Relaxed structures from a DFT study of the etch step *WOF + *F → WOF2(g) (the W is an adatom, and takes F from the terrace) on W(110) with 3.5 F per nm² on its terrace

They can include metastable forms and reference structures, such as a clean host or a free molecule. Learned potentials proposed many of the starting structures, and made any amorphous part.

A slab (F5OW65), relaxed in r2SCAN+rVV10 with the first 32 atoms held:
71
Lattice="10.9511 0 0 -3.6504 10.3248 0 0 0 22.5" pbc="T T F"
W 0.913 1.291 6
W 3.65 1.291 6
W 6.388 1.291 6
W 9.126 1.291 6
W 0 3.872 6
W 2.738 3.872 6
W 5.475 3.872 6
W 8.213 3.872 6
W -0.913 6.453 6
W 1.825 6.453 6
W 4.563 6.453 6
W 7.301 6.453 6
W -1.825 9.034 6
W 0.913 9.034 6
W 3.65 9.034 6
W 6.388 9.034 6
W 0 0 8.235
W 2.738 0 8.235
W 5.476 0 8.235
W 8.213 0 8.235
W -0.913 2.581 8.235
W 1.825 2.581 8.235
W 4.563 2.581 8.235
W 7.301 2.581 8.235
W -1.825 5.162 8.235
W 0.913 5.162 8.235
W 3.65 5.162 8.235
W 6.388 5.162 8.235
W -2.738 7.744 8.235
W 0 7.744 8.235
W 2.738 7.744 8.235
W 5.475 7.744 8.235
W 3.631 1.266 10.443
W 1.818 6.435 10.449
W 0.92 1.288 10.473
W 6.382 1.286 10.499
W 9.116 1.308 10.483
W -0.004 3.87 10.471
W 2.74 3.861 10.469
W 5.491 3.86 10.456
W 8.223 3.885 10.472
W -0.914 6.459 10.509
W 4.563 6.464 10.474
W 7.307 6.489 10.459
W -1.82 9.029 10.518
W 0.921 9.021 10.506
W 3.655 9.029 10.506
W 6.381 9.051 10.462
W 10.934 0 12.618
W 5.485 0.07 12.649
W 4.543 2.546 12.648
W -0.894 2.61 12.631
W 1.81 2.559 12.639
W 3.617 5.085 12.634
W 0.915 5.169 12.624
W 6.324 5.157 12.614
W 2.739 0.019 12.685
W 8.284 0.065 12.667
W -1.785 5.152 12.669
W 0.139 7.74 12.679
W 2.707 7.654 12.667
W 5.486 7.708 12.684
W 8.067 7.734 12.658
W 7.36 2.652 12.808
F -2.121 6.592 14.23
F -0.593 8.908 14.247
F 3.207 10.254 14.231
F 4.08 7.829 14.252
W 5.558 3.793 14.66
O 7.082 2.789 14.781
F 4.429 4.634 15.895

A slab (F5OW65), relaxed in r2SCAN+rVV10 with the first 32 atoms held:
71
Lattice="10.9511 0 0 -3.6504 10.3248 0 0 0 22.5" pbc="T T F"
W 0.913 1.291 6
W 3.65 1.291 6
W 6.388 1.291 6
W 9.126 1.291 6
W 0 3.872 6
W 2.738 3.872 6
W 5.475 3.872 6
W 8.213 3.872 6
W -0.913 6.453 6
W 1.825 6.453 6
W 4.563 6.453 6
W 7.301 6.453 6
W -1.825 9.034 6
W 0.913 9.034 6
W 3.65 9.034 6
W 6.388 9.034 6
W 0 0 8.235
W 2.738 0 8.235
W 5.476 0 8.235
W 8.213 0 8.235
W -0.913 2.581 8.235
W 1.825 2.581 8.235
W 4.563 2.581 8.235
W 7.301 2.581 8.235
W -1.825 5.162 8.235
W 0.913 5.162 8.235
W 3.65 5.162 8.235
W 6.388 5.162 8.235
W -2.738 7.744 8.235
W 0 7.744 8.235
W 2.738 7.744 8.235
W 5.475 7.744 8.235
W 6.388 9.067 10.445
W 0.904 1.3 10.486
W 3.652 1.289 10.483
W 6.383 1.287 10.517
W 9.108 1.297 10.473
W 2.719 3.849 10.455
W 0.001 3.875 10.512
W 5.47 3.867 10.506
W 8.203 3.885 10.503
W -0.908 6.439 10.473
W 1.845 6.446 10.463
W 4.587 6.443 10.459
W 7.312 6.461 10.468
W -1.824 9.039 10.453
W 0.908 9.027 10.461
W 3.655 9.042 10.486
W 2.73 0 12.614
W 9.979 2.545 12.647
W 3.63 5.144 12.641
W 2.74 7.69 12.632
W -2.699 7.75 12.597
W 0.012 7.791 12.587
W 7.268 10.266 12.584
W 1.852 2.53 12.673
W 4.504 2.606 12.683
W 7.362 2.604 12.652
W -1.799 5.233 12.694
W 0.926 5.243 12.689
W 5.446 7.762 12.652
W 1.802 10.235 12.692
W 4.548 10.29 12.691
W 6.488 5.229 12.828
F 5.913 2.553 14.223
F 0.433 2.664 14.234
F 6.796 0.104 14.295
F -0.414 5.096 14.304
W 4.649 6.354 14.666
O 6.177 5.348 14.784
F 3.506 7.15 15.917

A slab (F5OW65), relaxed in r2SCAN+rVV10 with the first 32 atoms held:
71
Lattice="10.9511 0 0 -3.6504 10.3248 0 0 0 22.5" pbc="T T F"
W 0.913 1.291 6
W 3.65 1.291 6
W 6.388 1.291 6
W 9.126 1.291 6
W 0 3.872 6
W 2.738 3.872 6
W 5.475 3.872 6
W 8.213 3.872 6
W -0.913 6.453 6
W 1.825 6.453 6
W 4.563 6.453 6
W 7.301 6.453 6
W -1.825 9.034 6
W 0.913 9.034 6
W 3.65 9.034 6
W 6.388 9.034 6
W 0 0 8.235
W 2.738 0 8.235
W 5.476 0 8.235
W 8.213 0 8.235
W -0.913 2.581 8.235
W 1.825 2.581 8.235
W 4.563 2.581 8.235
W 7.301 2.581 8.235
W -1.825 5.162 8.235
W 0.913 5.162 8.235
W 3.65 5.162 8.235
W 6.388 5.162 8.235
W -2.738 7.744 8.235
W 0 7.744 8.235
W 2.738 7.744 8.235
W 5.475 7.744 8.235
W 2.739 3.848 10.433
W -0.91 6.449 10.445
W 6.379 9.063 10.432
W 0.91 1.292 10.526
W 3.655 1.282 10.505
W 6.391 1.288 10.523
W 9.124 1.298 10.498
W 0.003 3.865 10.479
W 5.48 3.866 10.498
W 8.21 3.878 10.482
W 1.833 6.446 10.47
W 4.579 6.443 10.459
W 7.301 6.468 10.462
W -1.828 9.046 10.483
W 0.901 9.033 10.466
W 3.646 9.042 10.489
W 3.65 5.143 12.645
W -1.776 5.173 12.616
W 0.901 5.231 12.601
W -0.027 7.744 12.614
W 2.729 7.675 12.649
W 8.217 7.691 12.576
W 5.447 7.769 12.644
W -0.929 2.65 12.686
W 4.527 2.626 12.672
W 7.381 2.634 12.673
W 1.898 2.651 12.651
W 1.761 10.231 12.686
W -0.89 10.26 12.689
W 4.573 10.285 12.69
W 7.216 10.251 12.652
W 6.453 5.224 12.816
F 1.306 0.09 14.23
F 0.523 2.515 14.238
F 5.946 2.504 14.225
F 6.801 0.085 14.258
W 4.658 6.37 14.665
O 6.178 5.352 14.781
F 3.53 7.184 15.919

A slab (F3W64), relaxed in r2SCAN+rVV10 with the first 32 atoms held:
67
Lattice="10.9511 0 0 -3.6504 10.3248 0 0 0 22.5" pbc="T T F"
W 0.913 1.291 6
W 3.65 1.291 6
W 6.388 1.291 6
W 9.126 1.291 6
W 0 3.872 6
W 2.738 3.872 6
W 5.475 3.872 6
W 8.213 3.872 6
W -0.913 6.453 6
W 1.825 6.453 6
W 4.563 6.453 6
W 7.301 6.453 6
W -1.825 9.034 6
W 0.913 9.034 6
W 3.65 9.034 6
W 6.388 9.034 6
W 0 0 8.235
W 2.738 0 8.235
W 5.476 0 8.235
W 8.213 0 8.235
W -0.913 2.581 8.235
W 1.825 2.581 8.235
W 4.563 2.581 8.235
W 7.301 2.581 8.235
W -1.825 5.162 8.235
W 0.913 5.162 8.235
W 3.65 5.162 8.235
W 6.388 5.162 8.235
W -2.738 7.744 8.235
W 0 7.744 8.235
W 2.738 7.744 8.235
W 5.475 7.744 8.235
W 0.91 1.292 10.52
W 3.64 1.299 10.497
W 6.385 1.298 10.492
W 9.126 1.292 10.49
W 0.005 3.86 10.486
W 2.755 3.869 10.466
W 5.486 3.864 10.491
W 8.226 3.858 10.477
W 7.3 6.448 10.474
W -0.911 6.454 10.456
W 1.826 6.455 10.472
W 4.56 6.453 10.465
W -1.829 9.044 10.485
W 0.905 9.046 10.477
W 3.648 9.036 10.465
W 6.376 9.031 10.465
W -1.788 5.158 12.626
W 0.926 5.228 12.599
W 3.679 5.179 12.624
W 6.4 5.216 12.608
W -0.04 7.746 12.631
W 2.746 7.742 12.631
W 5.454 7.747 12.63
W 8.211 7.685 12.602
W 1.793 10.274 12.608
W 4.56 10.298 12.624
W 7.338 2.541 12.7
W 4.539 2.633 12.688
W 10.001 2.623 12.693
W 1.897 2.655 12.673
W 7.25 10.243 12.679
W -0.912 10.271 12.689
F 0.497 2.512 14.243
F 1.317 0.072 14.271
F 5.939 2.565 14.294

A slab (F5OW65), relaxed in r2SCAN+rVV10 with the first 32 atoms held:
71
Lattice="10.9511 0 0 -3.6504 10.3248 0 0 0 22.5" pbc="T T F"
W 0.913 1.291 6
W 3.65 1.291 6
W 6.388 1.291 6
W 9.126 1.291 6
W 0 3.872 6
W 2.738 3.872 6
W 5.475 3.872 6
W 8.213 3.872 6
W -0.913 6.453 6
W 1.825 6.453 6
W 4.563 6.453 6
W 7.301 6.453 6
W -1.825 9.034 6
W 0.913 9.034 6
W 3.65 9.034 6
W 6.388 9.034 6
W 0 0 8.235
W 2.738 0 8.235
W 5.476 0 8.235
W 8.213 0 8.235
W -0.913 2.581 8.235
W 1.825 2.581 8.235
W 4.563 2.581 8.235
W 7.301 2.581 8.235
W -1.825 5.162 8.235
W 0.913 5.162 8.235
W 3.65 5.162 8.235
W 6.388 5.162 8.235
W -2.738 7.744 8.235
W 0 7.744 8.235
W 2.738 7.744 8.235
W 5.475 7.744 8.235
W 2.712 3.849 10.427
W 6.397 9.066 10.438
W 0.92 1.287 10.462
W 3.662 1.278 10.472
W 6.385 1.289 10.491
W 9.127 1.299 10.482
W -0.022 3.878 10.503
W 5.46 3.874 10.467
W 8.188 3.894 10.516
W -0.919 6.448 10.49
W 1.828 6.434 10.477
W 4.561 6.458 10.463
W 7.298 6.455 10.474
W -1.82 9.034 10.462
W 0.934 9.022 10.509
W 3.653 9.044 10.502
W 2.751 0.005 12.629
W 10.92 0.004 12.61
W -0.881 2.504 12.622
W 1.808 2.581 12.601
W 4.598 2.576 12.623
W 7.262 2.662 12.626
W 3.616 5.118 12.615
W -2.711 7.759 12.613
W -0.001 7.798 12.615
W 5.516 7.785 12.615
W 5.46 0.046 12.711
W 0.913 5.121 12.668
W -1.816 5.273 12.749
W 4.576 10.295 12.672
W 6.351 5.24 12.777
W 2.704 7.697 12.842
F 8.779 3.301 14.1
F 6.908 0.046 14.292
F -0.414 5.313 14.315
W 4.434 6.374 14.665
O 3.014 7.56 14.771
F 6.293 5.377 14.852
F 4.34 5.715 16.43

A slab (F5OW65), relaxed in r2SCAN+rVV10 with the first 32 atoms held:
71
Lattice="10.9511 0 0 -3.6504 10.3248 0 0 0 22.5" pbc="T T F"
W 0.913 1.291 6
W 3.65 1.291 6
W 6.388 1.291 6
W 9.126 1.291 6
W 0 3.872 6
W 2.738 3.872 6
W 5.475 3.872 6
W 8.213 3.872 6
W -0.913 6.453 6
W 1.825 6.453 6
W 4.563 6.453 6
W 7.301 6.453 6
W -1.825 9.034 6
W 0.913 9.034 6
W 3.65 9.034 6
W 6.388 9.034 6
W 0 0 8.235
W 2.738 0 8.235
W 5.476 0 8.235
W 8.213 0 8.235
W -0.913 2.581 8.235
W 1.825 2.581 8.235
W 4.563 2.581 8.235
W 7.301 2.581 8.235
W -1.825 5.162 8.235
W 0.913 5.162 8.235
W 3.65 5.162 8.235
W 6.388 5.162 8.235
W -2.738 7.744 8.235
W 0 7.744 8.235
W 2.738 7.744 8.235
W 5.475 7.744 8.235
W 2.71 3.844 10.429
W 6.402 9.055 10.441
W 0.912 1.288 10.467
W 3.664 1.275 10.479
W 6.392 1.292 10.515
W 9.122 1.298 10.513
W -0.008 3.868 10.504
W 5.458 3.87 10.472
W 8.201 3.886 10.51
W -0.904 6.444 10.475
W 1.84 6.435 10.474
W 7.292 6.448 10.476
W 4.569 6.46 10.465
W -1.821 9.03 10.466
W 0.926 9.031 10.486
W 3.658 9.035 10.497
W 2.76 0.006 12.632
W 10.94 0.001 12.612
W 1.813 2.556 12.603
W 4.59 2.572 12.637
W 3.6 5.089 12.626
W -2.67 7.772 12.593
W 0.024 7.78 12.601
W 5.477 7.806 12.641
W 5.469 0.024 12.71
W 10.059 2.481 12.691
W 7.262 2.722 12.685
W 0.904 5.134 12.682
W 6.425 5.177 12.735
W -1.807 5.279 12.664
W 2.706 7.699 12.699
W 4.588 10.216 12.671
F 6.936 0.206 14.268
F 8.651 2.514 14.259
F -0.544 4.887 14.277
O 6.145 6.467 14.354
W 4.305 6.345 14.656
F 2.799 7.633 14.882
F 3.809 5.673 16.339

A slab (F5OW65), relaxed in r2SCAN+rVV10 with the first 32 atoms held:
71
Lattice="10.9511 0 0 -3.6504 10.3248 0 0 0 22.5" pbc="T T F"
W 0.913 1.291 6
W 3.65 1.291 6
W 6.388 1.291 6
W 9.126 1.291 6
W 0 3.872 6
W 2.738 3.872 6
W 5.475 3.872 6
W 8.213 3.872 6
W -0.913 6.453 6
W 1.825 6.453 6
W 4.563 6.453 6
W 7.301 6.453 6
W -1.825 9.034 6
W 0.913 9.034 6
W 3.65 9.034 6
W 6.388 9.034 6
W 0 0 8.235
W 2.738 0 8.235
W 5.476 0 8.235
W 8.213 0 8.235
W -0.913 2.581 8.235
W 1.825 2.581 8.235
W 4.563 2.581 8.235
W 7.301 2.581 8.235
W -1.825 5.162 8.235
W 0.913 5.162 8.235
W 3.65 5.162 8.235
W 6.388 5.162 8.235
W -2.738 7.744 8.235
W 0 7.744 8.235
W 2.738 7.744 8.235
W 5.475 7.744 8.235
W 6.409 9.067 10.416
W 0.918 1.297 10.46
W 3.654 1.285 10.475
W 6.378 1.29 10.495
W 9.112 1.308 10.498
W -0.014 3.879 10.511
W 2.717 3.864 10.456
W 5.465 3.872 10.479
W 8.188 3.889 10.523
W -0.92 6.449 10.482
W 4.563 6.444 10.471
W 1.838 6.451 10.501
W 7.292 6.458 10.472
W -1.82 9.036 10.46
W 0.92 9.029 10.486
W 3.661 9.034 10.492
W 2.743 0.026 12.633
W 10.933 0.01 12.598
W 10.059 2.493 12.645
W 1.787 2.57 12.622
W 4.525 2.598 12.623
W 3.633 5.098 12.645
W -2.703 7.765 12.61
W 0.005 7.802 12.603
W 5.515 7.802 12.63
W 4.596 10.285 12.626
W 7.219 2.615 12.706
W 0.883 5.125 12.676
W 6.392 5.174 12.746
W -1.817 5.298 12.694
W 2.702 7.725 12.736
W 1.806 10.308 12.673
F 7.044 0.773 14.151
F 8.734 2.999 14.185
F -0.497 5.13 14.311
O 2.976 6.434 14.364
W 4.822 6.554 14.667
F 6.354 5.289 14.921
F 5.351 7.257 16.328
